Relaxed surfaces of SmGdCrNiSi4 (Pmmn)

Miller indices refer to the conventional cell with roughly a = 4.1 Å, b = 4.0 Å, c = 16.9 Å. A slab's termination, or an adsorbate's site, needn't be the most stable one. Unless it was free, the lattice is the bulk crystal's, which may come from another functional.

A (111) slab (16 Cr, 16 Gd, 16 Ni, 64 Si and 16 Sm atoms, net moment 0.3 μB), relaxed in r2SCAN with the first 56 atoms held:
128
Lattice="5.7265 0 0 -0.0787 34.2735 0 0 0 26.7528" pbc="T T F"
Si 2.883 12.645 11.325
Si -0.02 29.782 11.325
Si 4.334 4.532 11.402
Si 1.432 21.669 11.402
Sm 0.02 13.778 11.517
Sm 2.844 30.915 11.517
Gd 1.471 5.564 11.577
Gd 4.295 22.7 11.577
Si 2.883 14.989 11.722
Si -0.02 32.126 11.722
Ni 4.334 6.749 11.778
Ni 1.432 23.886 11.778
Si 2.922 0.713 12.207
Ni 1.471 8.952 12.151
Si 0.02 17.849 12.207
Ni 4.295 26.089 12.151
Sm 0.059 1.924 12.412
Gd 4.334 10.138 12.352
Sm 2.883 19.061 12.412
Gd 1.432 27.275 12.352
Si 1.471 11.17 12.527
Si 4.295 28.307 12.527
Si 2.922 3.056 12.604
Si 0.02 20.193 12.604
Si 0.059 7.602 13.374
Si 2.922 7.622 13.377
Cr 1.471 16.179 13.375
Cr 4.334 16.181 13.376
Si 2.883 24.739 13.374
Si 0.02 24.759 13.377
Cr 1.432 33.318 13.376
Cr 4.295 33.316 13.375
Si 0.059 12.167 14.148
Si 2.883 29.304 14.148
Si 1.51 4.054 14.225
Si 4.334 21.19 14.225
Sm 2.922 13.3 14.339
Sm 0.02 30.436 14.339
Gd 4.374 5.085 14.399
Gd 1.471 22.222 14.399
Si 0.059 14.511 14.545
Si 2.883 31.648 14.545
Ni 1.51 6.271 14.6
Ni 4.334 23.408 14.6
Si 0.098 0.234 15.029
Ni 4.374 8.474 14.974
Si 2.922 17.371 15.029
Ni 1.471 25.611 14.974
Sm 2.962 1.445 15.235
Gd 1.51 9.66 15.175
Sm 0.059 18.582 15.235
Gd 4.334 26.797 15.175
Si 4.374 10.692 15.349
Si 1.471 27.828 15.349
Si 0.098 2.578 15.426
Si 2.922 19.715 15.426
Cr 1.409 17.059 7.94
Cr 4.277 17.086 7.934
Si 0.071 12.949 8.47
Si 4.329 22.244 8.544
Si 2.921 30.254 8.527
Si 1.509 4.993 8.566
Sm 2.843 14.125 8.739
Si -0.027 15.241 8.836
Gd 1.383 23.315 8.842
Sm -0.051 31.445 8.802
Gd 4.29 6.108 8.86
Si 2.813 32.539 8.957
Ni 1.417 7.156 9.063
Ni 4.255 24.4 9.07
Si 0.023 1.217 9.423
Si 2.839 18.5 9.385
Ni 4.302 9.356 9.473
Ni 1.394 26.553 9.46
Si 1.331 28.801 9.521
Sm 2.855 2.388 9.625
Si 5.712 3.547 9.633
Gd 1.4 10.561 9.592
Si 4.246 11.591 9.593
Sm 5.677 19.664 9.616
Si 2.804 20.812 9.607
Gd 4.213 27.748 9.568
Cr 1.428 16.67 10.473
Cr 4.313 16.659 10.462
Cr 1.395 33.803 10.513
Cr 4.266 33.815 10.519
Si 0.048 8.084 10.571
Si 2.84 8.07 10.553
Si -0.035 25.242 10.565
Si 2.842 25.25 10.573
Si 2.941 7.147 16.222
Si 0.119 7.166 16.218
Cr 1.501 15.706 16.212
Cr 4.372 15.698 16.206
Si 0.052 24.25 16.223
Si 2.937 24.267 16.22
Cr 1.481 32.84 16.265
Cr 4.312 32.851 16.274
Si 4.413 3.525 17.048
Si 2.992 11.746 17.087
Sm 0.118 12.887 17.118
Si 1.524 20.589 17.114
Si 0.09 28.757 17.093
Sm 2.942 29.889 17.11
Gd 1.555 4.683 17.268
Ni 4.413 5.708 17.285
Si 2.957 14.066 17.315
Gd 4.392 21.752 17.288
Ni 1.514 22.789 17.294
Si 0.059 31.053 17.347
Ni 1.555 8.127 17.828
Si 0.097 16.943 17.773
Ni 4.381 25.187 17.829
Gd 4.424 9.294 17.948
Sm 2.946 18.015 17.942
Si 2.928 34.252 17.896
Sm 0.13 1.082 18.011
Gd 1.525 26.347 17.95
Si 1.429 10.365 18.117
Si 4.264 27.409 18.151
Si 2.932 2.248 18.328
Si -0.002 19.204 18.267
Si 3.133 6.795 18.801
Si 5.687 6.794 18.792
Si 0.226 23.862 18.815
Si 2.8 23.855 18.805
Cr 4.351 32.428 18.83
Cr 1.493 32.454 18.817

A (102) slab (12 Cr, 12 Gd, 12 Ni, 48 Si and 12 Sm atoms), relaxed in r2SCAN with the first 56 atoms held:
96
Lattice="4.0213 0 0 0 37.5211 0 0 0 30.3278" pbc="T T F"
Si 1.005 13.984 12.238
Si 1.005 32.745 12.238
Si 3.016 8.946 12.406
Cr 1.005 18.319 12.41
Si 3.016 27.707 12.406
Cr 1.005 37.079 12.41
Si 3.016 12.855 12.783
Si 3.016 31.616 12.783
Ni 1.005 7.931 12.896
Ni 1.005 26.692 12.896
Sm 1.005 2.856 13.082
Sm 1.005 21.616 13.082
Sm 3.016 15.905 13.574
Sm 3.016 34.665 13.574
Ni 3.016 10.829 13.76
Ni 3.016 29.59 13.76
Si 1.005 5.906 13.873
Si 1.005 24.666 13.873
Cr 3.016 0.442 14.246
Cr 3.016 19.203 14.246
Si 1.005 9.814 14.25
Si 1.005 28.575 14.25
Si 3.016 4.776 14.418
Si 3.016 23.537 14.418
Si 1.005 17.897 14.876
Si 1.005 36.658 14.876
Gd 1.005 12.799 15.073
Gd 1.005 31.559 15.073
Gd 3.016 7.734 15.254
Gd 3.016 26.494 15.254
Si 3.016 2.635 15.451
Si 3.016 21.396 15.451
Si 1.005 15.756 15.91
Si 1.005 34.517 15.91
Cr 1.005 1.33 16.081
Si 3.016 10.718 16.077
Cr 1.005 20.091 16.081
Si 3.016 29.479 16.077
Si 3.016 14.627 16.455
Si 3.016 33.387 16.455
Ni 1.005 9.703 16.567
Ni 1.005 28.464 16.567
Sm 1.005 4.628 16.753
Sm 1.005 23.388 16.753
Sm 3.016 17.677 17.246
Sm 3.016 36.437 17.246
Ni 3.016 12.601 17.432
Ni 3.016 31.362 17.432
Si 1.005 7.678 17.545
Si 1.005 26.438 17.545
Cr 3.016 2.214 17.918
Si 1.005 11.586 17.922
Cr 3.016 20.974 17.918
Si 1.005 30.347 17.922
Si 3.016 6.548 18.09
Si 3.016 25.309 18.09
Gd 1.005 9.153 7.969
Si 1.005 12.241 8.488
Si 3.016 7.132 8.688
Si 3.016 11.089 9.104
Ni 1.005 6.241 9.257
Sm 1.005 1.096 9.616
Si 1.005 4.114 9.99
Sm 3.016 14.043 9.956
Ni 3.016 9.067 10.11
Si 1.005 8.043 10.625
Si 3.016 3.008 10.67
Cr 3.016 36.197 10.698
Cr 3.016 17.49 10.776
Si 1.005 16.068 11.13
Si 1.005 34.841 11.181
Gd 1.005 11.009 11.428
Gd 3.016 5.941 11.567
Gd 1.005 29.689 11.607
Si 3.016 0.914 11.791
Si 3.016 19.768 11.83
Si 1.005 0.858 18.536
Si 1.005 19.525 18.497
Gd 3.016 9.604 18.721
Gd 1.005 33.351 18.761
Gd 3.016 28.284 18.9
Si 3.016 4.452 19.147
Si 3.016 23.225 19.197
Cr 1.005 3.096 19.629
Cr 1.005 21.803 19.551
Si 3.016 31.25 19.702
Si 1.005 36.285 19.657
Ni 1.005 30.225 20.218
Si 3.016 35.179 20.338
Sm 1.005 25.249 20.372
Sm 3.016 0.675 20.711
Ni 3.016 33.052 21.071
Si 1.005 28.204 21.224
Si 1.005 32.161 21.639
Si 3.016 27.051 21.84
Gd 3.016 30.14 22.358

A (110) slab (16 Cr, 16 Gd, 16 Ni, 64 Si and 16 Sm atoms), relaxed in r2SCAN with the first 64 atoms held:
128
Lattice="5.7265 0 0 0 33.7918 0 0 0 25.4804" pbc="T T F"
Si 0.02 1.45 10.593
Sm 2.883 2.679 10.593
Si 0.02 3.828 10.593
Si 2.883 8.438 10.593
Si 0.02 8.458 10.593
Si 2.883 13.068 10.593
Sm 0.02 14.217 10.593
Si 2.883 15.445 10.593
Si 0.02 18.346 10.593
Sm 2.883 19.575 10.593
Si 0.02 20.724 10.593
Si 2.883 25.334 10.593
Si 0.02 25.354 10.593
Si 2.883 29.964 10.593
Sm 0.02 31.113 10.593
Si 2.883 32.341 10.593
Cr 1.471 -0.001 12.024
Cr 4.334 0.001 12.024
Si 4.334 5.082 12.024
Gd 1.471 6.128 12.024
Ni 4.334 7.331 12.024
Ni 1.471 9.565 12.024
Gd 4.334 10.768 12.024
Si 1.471 11.814 12.024
Cr 1.471 16.895 12.024
Cr 4.334 16.897 12.024
Si 4.334 21.978 12.024
Gd 1.471 23.024 12.024
Ni 4.334 24.227 12.024
Ni 1.471 26.461 12.024
Gd 4.334 27.664 12.024
Si 1.471 28.71 12.024
Si 2.922 1.45 13.456
Sm 0.059 2.679 13.456
Si 2.922 3.828 13.456
Si 0.059 8.438 13.456
Si 2.922 8.458 13.456
Si 0.059 13.068 13.456
Sm 2.922 14.217 13.456
Si 0.059 15.445 13.456
Si 2.922 18.346 13.456
Sm 0.059 19.575 13.456
Si 2.922 20.724 13.456
Si 0.059 25.334 13.456
Si 2.922 25.354 13.456
Si 0.059 29.964 13.456
Sm 2.922 31.113 13.456
Si 0.059 32.341 13.456
Cr 1.51 0.001 14.887
Cr 4.374 -0.001 14.887
Si 1.51 5.082 14.887
Gd 4.374 6.128 14.887
Ni 1.51 7.331 14.887
Ni 4.374 9.565 14.887
Gd 1.51 10.768 14.887
Si 4.374 11.814 14.887
Cr 1.51 16.897 14.887
Cr 4.374 16.895 14.887
Si 1.51 21.978 14.887
Gd 4.374 23.024 14.887
Ni 1.51 24.227 14.887
Ni 4.374 26.461 14.887
Gd 1.51 27.664 14.887
Si 4.374 28.71 14.887
Si 2.946 3.798 7.711
Si 0.083 13.098 7.711
Si 2.946 20.694 7.711
Si 0.083 29.994 7.711
Si 2.846 1.486 7.811
Sm 5.72 2.574 7.829
Sm 2.857 14.322 7.829
Si 5.709 15.41 7.811
Si 2.846 18.382 7.811
Sm 5.72 19.47 7.829
Sm 2.857 31.218 7.829
Si 5.709 32.306 7.811
Si 5.72 8.443 7.969
Si 2.857 8.453 7.969
Si 2.857 25.349 7.969
Si 5.72 25.339 7.969
Cr 1.438 0.008 9.141
Si 1.414 4.991 9.06
Si 4.277 11.904 9.06
Cr 1.438 16.904 9.141
Cr 4.301 16.888 9.141
Si 1.414 21.887 9.06
Si 4.277 28.8 9.06
Cr 4.301 33.783 9.141
Gd 4.272 6.101 9.154
Ni 1.424 7.215 9.216
Ni 4.287 9.681 9.216
Gd 1.409 10.795 9.154
Gd 4.272 22.997 9.154
Ni 1.424 24.111 9.216
Ni 4.287 26.577 9.216
Gd 1.409 27.691 9.154
Si 0.109 1.612 16.306
Sm 2.995 2.808 16.303
Si 2.972 8.444 16.286
Si 0.108 8.452 16.286
Sm 0.132 14.088 16.303
Si 2.972 15.284 16.306
Si 0.109 18.508 16.306
Sm 2.995 19.704 16.303
Si 0.108 25.348 16.286
Si 2.972 25.34 16.286
Sm 0.132 30.984 16.303
Si 2.972 32.179 16.306
Si 0.138 3.932 16.513
Si 3.002 12.964 16.513
Si 0.138 20.828 16.513
Si 3.002 29.86 16.513
Cr 4.41 0.004 17.518
Cr 1.547 16.892 17.518
Cr 4.41 16.899 17.518
Cr 1.547 33.788 17.518
Ni 4.416 7.404 17.646
Ni 1.553 9.492 17.646
Ni 4.416 24.3 17.646
Ni 1.553 26.388 17.646
Gd 1.565 6.253 17.691
Gd 4.428 10.643 17.691
Gd 1.565 23.148 17.691
Gd 4.428 27.539 17.691
Si 4.342 5.174 17.793
Si 1.479 11.722 17.793
Si 4.342 22.07 17.793
Si 1.479 28.617 17.793

A (012) slab (12 Cr, 12 Gd, 12 Ni, 48 Si and 12 Sm atoms), relaxed in r2SCAN:
96
Lattice="4.077 0 0 0 37.4248 0 0 0 26.174" pbc="T T F"
Gd 1.019 10.093 7.99
Gd 1.019 28.805 7.99
Sm 3.058 1.249 8.088
Sm 3.058 19.961 8.088
Si 3.058 12.142 8.634
Si 3.058 30.854 8.634
Si 1.019 7.201 8.698
Cr 3.058 16.531 8.683
Si 1.019 25.913 8.698
Cr 3.058 35.244 8.683
Si 1.019 3.281 8.845
Si 1.019 21.993 8.845
Ni 3.058 8.259 9.035
Si 1.019 17.965 9.043
Ni 3.058 26.971 9.035
Si 1.019 36.677 9.043
Si 3.058 14.245 9.698
Si 3.058 32.958 9.698
Ni 1.019 5.287 9.911
Ni 1.019 23.999 9.911
Si 3.058 10.249 10.062
Si 3.058 28.961 10.062
Si 1.019 1.326 10.198
Si 3.058 6.314 10.234
Si 1.019 20.039 10.198
Si 3.058 25.026 10.234
Cr 1.019 15.686 10.258
Cr 1.019 34.398 10.258
Sm 1.019 12.395 11.039
Sm 1.019 31.107 11.039
Gd 3.058 3.419 11.132
Gd 3.058 22.131 11.132
Gd 1.019 8.409 11.433
Gd 1.019 27.121 11.433
Sm 3.058 18.121 11.491
Sm 3.058 36.834 11.491
Cr 3.058 14.807 12.148
Cr 3.058 33.519 12.148
Si 1.019 5.463 12.212
Si 1.019 24.175 12.212
Si 3.058 10.519 12.409
Si 3.058 29.232 12.409
Si 1.019 1.582 12.551
Ni 3.058 6.48 12.609
Si 1.019 20.294 12.551
Ni 3.058 25.192 12.609
Si 1.019 16.122 12.74
Si 1.019 34.834 12.74
Si 3.058 12.661 13.434
Si 3.058 31.374 13.434
Ni 1.019 3.591 13.565
Si 3.058 8.489 13.623
Ni 1.019 22.303 13.565
Si 3.058 27.201 13.623
Si 1.019 18.264 13.765
Si 1.019 36.976 13.765
Si 3.058 4.608 13.962
Cr 1.019 13.976 14.026
Si 3.058 23.32 13.962
Cr 1.019 32.689 14.026
Gd 3.058 1.662 14.741
Sm 1.019 10.662 14.683
Gd 3.058 20.375 14.741
Sm 1.019 29.374 14.683
Gd 1.019 6.652 15.042
Gd 1.019 25.364 15.042
Sm 3.058 16.388 15.135
Sm 3.058 35.101 15.135
Si 1.019 3.757 15.94
Cr 3.058 13.097 15.916
Si 1.019 22.47 15.94
Cr 3.058 31.81 15.916
Si 3.058 8.744 15.976
Si 3.058 27.457 15.976
Si 1.019 18.534 16.112
Si 1.019 37.247 16.112
Ni 3.058 4.784 16.263
Ni 3.058 23.496 16.263
Si 1.019 14.538 16.476
Si 1.019 33.25 16.476
Ni 1.019 1.812 17.139
Si 3.058 10.819 17.131
Ni 1.019 20.524 17.139
Si 3.058 29.531 17.131
Si 3.058 6.79 17.329
Si 3.058 25.502 17.329
Si 3.058 2.87 17.476
Cr 1.019 12.252 17.491
Si 1.019 16.641 17.54
Si 3.058 21.582 17.476
Cr 1.019 30.964 17.491
Si 1.019 35.354 17.54
Sm 1.019 8.822 18.086
Sm 1.019 27.534 18.086
Gd 3.058 18.691 18.184
Gd 3.058 37.403 18.184

A (013) slab (16 Cr, 16 Gd, 16 Ni, 64 Si and 16 Sm atoms), relaxed in r2SCAN:
128
Lattice="4.077 0 0 0 41.5215 0 0 0 30.8266" pbc="T T F"
Si 1.019 11.74 7.909
Si 1.019 32.501 7.909
Si 1.019 9.541 8.606
Si 1.019 30.302 8.606
Ni 1.019 13.561 9.147
Ni 1.019 34.321 9.147
Sm 3.058 7.539 9.622
Sm 3.058 28.3 9.622
Si 3.058 14.477 9.665
Si 3.058 35.238 9.665
Cr 3.058 4.008 9.8
Cr 3.058 24.769 9.8
Gd 3.058 11.404 10.078
Gd 3.058 32.165 10.078
Si 1.019 5.338 10.375
Si 1.019 26.098 10.375
Si 3.058 1.597 10.503
Si 3.058 22.358 10.503
Si 1.019 9.411 11.001
Si 1.019 30.172 11.001
Gd 1.019 16.235 11.09
Gd 1.019 36.996 11.09
Cr 1.019 2.886 11.229
Cr 1.019 23.647 11.229
Si 1.019 13.278 11.373
Si 1.019 34.039 11.373
Sm 1.019 20.412 11.47
Sm 1.019 41.172 11.47
Si 1.019 7.18 11.849
Si 1.019 27.941 11.849
Ni 3.058 14.194 12.013
Ni 3.058 34.955 12.013
Si 3.058 18.207 12.225
Si 3.058 38.968 12.225
Ni 1.019 11.214 12.358
Ni 1.019 31.975 12.358
Sm 3.058 5.086 12.838
Sm 3.058 25.847 12.838
Cr 3.058 1.722 13.004
Si 3.058 12.127 13.019
Cr 3.058 22.482 13.004
Si 3.058 32.887 13.019
Gd 3.058 9.062 13.255
Si 3.058 16.055 13.283
Gd 3.058 29.822 13.255
Si 3.058 36.816 13.283
Si 3.058 20.095 13.744
Si 3.058 40.855 13.744
Si 1.019 2.923 13.752
Si 1.019 23.684 13.752
Si 1.019 7.032 14.244
Si 1.019 27.793 14.244
Gd 1.019 14.029 14.347
Gd 1.019 34.789 14.347
Cr 1.019 0.577 14.583
Si 1.019 10.981 14.628
Cr 1.019 21.338 14.583
Si 1.019 31.742 14.628
Sm 1.019 17.979 14.665
Sm 1.019 38.74 14.665
Si 1.019 4.842 15.15
Si 1.019 25.603 15.15
Ni 3.058 11.892 15.293
Ni 3.058 32.652 15.293
Ni 1.019 8.869 15.534
Ni 1.019 29.63 15.534
Si 3.058 15.919 15.677
Si 3.058 36.679 15.677
Sm 3.058 2.782 16.162
Si 3.058 9.78 16.199
Cr 3.058 20.184 16.243
Sm 3.058 23.542 16.162
Si 3.058 30.54 16.199
Cr 3.058 40.945 16.243
Gd 3.058 6.732 16.48
Gd 3.058 27.493 16.48
Si 3.058 13.728 16.583
Si 3.058 34.489 16.583
Si 1.019 0.666 17.083
Si 3.058 17.837 17.075
Si 1.019 21.427 17.083
Si 3.058 38.598 17.075
Si 1.019 4.705 17.544
Si 1.019 25.466 17.544
Gd 1.019 11.699 17.571
Gd 1.019 32.46 17.571
Si 1.019 8.634 17.808
Cr 1.019 19.039 17.822
Si 1.019 29.395 17.808
Cr 1.019 39.8 17.822
Sm 1.019 15.674 17.988
Sm 1.019 36.435 17.988
Ni 3.058 9.547 18.469
Ni 3.058 30.308 18.469
Si 1.019 2.554 18.602
Si 1.019 23.315 18.602
Ni 1.019 6.567 18.813
Ni 1.019 27.328 18.813
Si 3.058 13.581 18.977
Si 3.058 34.341 18.977
Sm 3.058 0.349 19.357
Sm 3.058 21.11 19.357
Si 3.058 7.483 19.453
Si 3.058 28.244 19.453
Cr 3.058 17.875 19.598
Cr 3.058 38.635 19.598
Gd 3.058 4.525 19.736
Gd 3.058 25.286 19.736
Si 3.058 11.349 19.826
Si 3.058 32.11 19.826
Si 1.019 19.164 20.324
Si 1.019 39.924 20.324
Si 3.058 15.423 20.452
Si 3.058 36.184 20.452
Gd 1.019 9.357 20.749
Gd 1.019 30.117 20.749
Cr 1.019 16.753 21.027
Cr 1.019 37.513 21.027
Si 1.019 6.284 21.162
Sm 1.019 13.222 21.204
Si 1.019 27.044 21.162
Sm 1.019 33.982 21.204
Ni 3.058 7.2 21.68
Ni 3.058 27.961 21.68
Si 3.058 11.22 22.22
Si 3.058 31.981 22.22
Si 3.058 9.021 22.917
Si 3.058 29.782 22.917
